Relaxed point defects in PrNiGa (Pnma)

Each is one defect in a periodic cell, named by the atoms that it adds and removes. Nearby atoms may have rearranged, and its site needn't be the most stable one. Unless it was free, the lattice is the bulk crystal's, which may come from another functional.

One interstitial H atom (Ga8HNi8Pr8), relaxed in r2SCAN with the lattice free:
25
Lattice="0.0069 -4.5637 -6.864 -0.0138 0.0002 13.7281 -7.4265 9.1272 6.8729" pbc="T T T"
H -0.244 -3.425 -1.656
Pr -0.235 -1.106 -1.348
Ni -2.568 -1.136 0.441
Ga -5.052 3.426 0.626
Pr -3.458 1.138 2.081
Ga -1.34 -1.145 2.61
Ni -6.266 3.42 2.792
Ni -1.143 1.138 3.883
Ga -6.004 5.702 4.047
Pr -3.947 3.402 4.587
Pr -0.242 -1.181 5.516
Ga -2.46 1.138 6.078
Ni -4.78 5.702 6.243
Ni -2.575 -1.151 7.305
Ga -5.059 3.414 7.49
Pr -7.176 5.702 8.022
Pr -3.467 1.138 8.959
Ga -1.347 -1.142 9.474
Ni -6.273 3.42 9.656
Ni -1.142 1.138 10.731
Ga -6.078 5.702 10.906
Pr -3.954 3.438 11.451
Ga -2.351 1.138 12.892
Ni -4.943 5.702 13.089
Pr -7.184 5.702 14.926
